Computed properties of CsAgCdSe2 (I-4m2)

This crystal was derived from CsAgCdTe2 (I-4m2; itself a constructed crystal) by replacing Te by Se.

Method
The geometry is from HSE06 (VASP, 450 eV cutoff) under symmetry constraints. Single-point runs followed with G0W0@r2SCAN (VASP). Values from r2SCAN (VASP) follow a separate relaxation.

Computing times, on virtual CPUs of a shared Intel Xeon server
Method | k-points | One run
HSE06 (VASP) | 3×3×3 | 4.3 min on 1 CPU
r2SCAN (VASP) | 5×5×5 | 86 s on 1 CPU
mBJ (VASP) | 5×5×5 | 78 s on 1 CPU
mTASK (VASP) | 5×5×5 | 70 s on 1 CPU
RS-DDH (VASP) | 3×3×3 | 4 min on 1 CPU
G0W0@r2SCAN (VASP) | 3×3×3 | 19 min on 16 CPUs
evGW0@r2SCAN (VASP) | 3×3×3 | 17 min on 16 CPUs
G0W0+BSE (VASP) | 6×6×6 | 14 min on 16 CPUs
One run is the wall time to compute the 5-atom cell from scratch, at fixed geometry with those k-points, plus any analysis of its bands, orbitals and charges, which differs between methods. One run of RS-DDH (VASP) leaves out the run for its permittivity. Semilocal runs correct the energies, forces and stresses of HSE06 (VASP) for a coarse k-mesh, and a single run's time leaves them out. The time of a method with +BSE in its name includes its semilocal bands and screening, but not the run whose gap it borrows.

The G0W0@r2SCAN gap is rough, as its basis and k-mesh aren't fully converged. Optical values are for the mean permittivity over polarisations, from direct transitions, broadened by 0.1 eV or more, and lack excitons, local fields and phonons. They have a k-mesh of their own, which can leave them a few per cent off. For G0W0@r2SCAN they come from the transitions of r2SCAN, all moved by the difference between the direct gaps, which can jump by a few tenths of an eV where that gap changes its k-point or its bands. For HSE06 they come from its own bands, often on a coarser mesh. The onset of absorption is not the band gap. In tests on known crystals, it was typically 23% too low in PBEsol and 8% too low in r2SCAN, but 9% too high with the hybrid HSE06. The HSE06 k-mesh is coarse, which can put its gap about 0.1 eV off.

Structure
{"space_group": "I-4m2 (No. 119)", "abc_angstrom": [4.447, 4.447, 15.037], "angles": [90, 90, 90], "sites": [["Ag", "2d", 0.5, 0, 0.25], ["Cd", "2c", 0, 0.5, 0.25], ["Se", "4e", 0, 0, 0.357], ["Cs", "2a", 0, 0, 0]]}

Stability
At 0 K, PBEsol in the program GPAW finds no imaginary vibration at the zone centre.

Properties
Band gap (eV): HSE06 gives 1.74, G0W0@r2SCAN gives 1.91, r2SCAN gives 1.23
Formation energy (eV/atom): HSE06 gives −0.820, r2SCAN gives −0.844
Volume per atom (Å³): HSE06 gives 29.74, r2SCAN gives 29.31
Onset of strong absorption (10 per μm), in eV: HSE06 gives 3.09, G0W0@r2SCAN gives 3.08

In HSE06 the gap is direct; the valence edge is mainly Se p and Ag d; the conduction edge is mainly Cd s, Se s and Se p. The self-consistent evGW0@r2SCAN in the program VASP gives a band gap of 2.01 eV. Local-orbital BLYP in the program SIESTA disagrees on the volume per atom, giving 33.00 Å³. PBEsol in the program GPAW disagrees on the onset of strong absorption (10 per μm), giving 2.12 eV.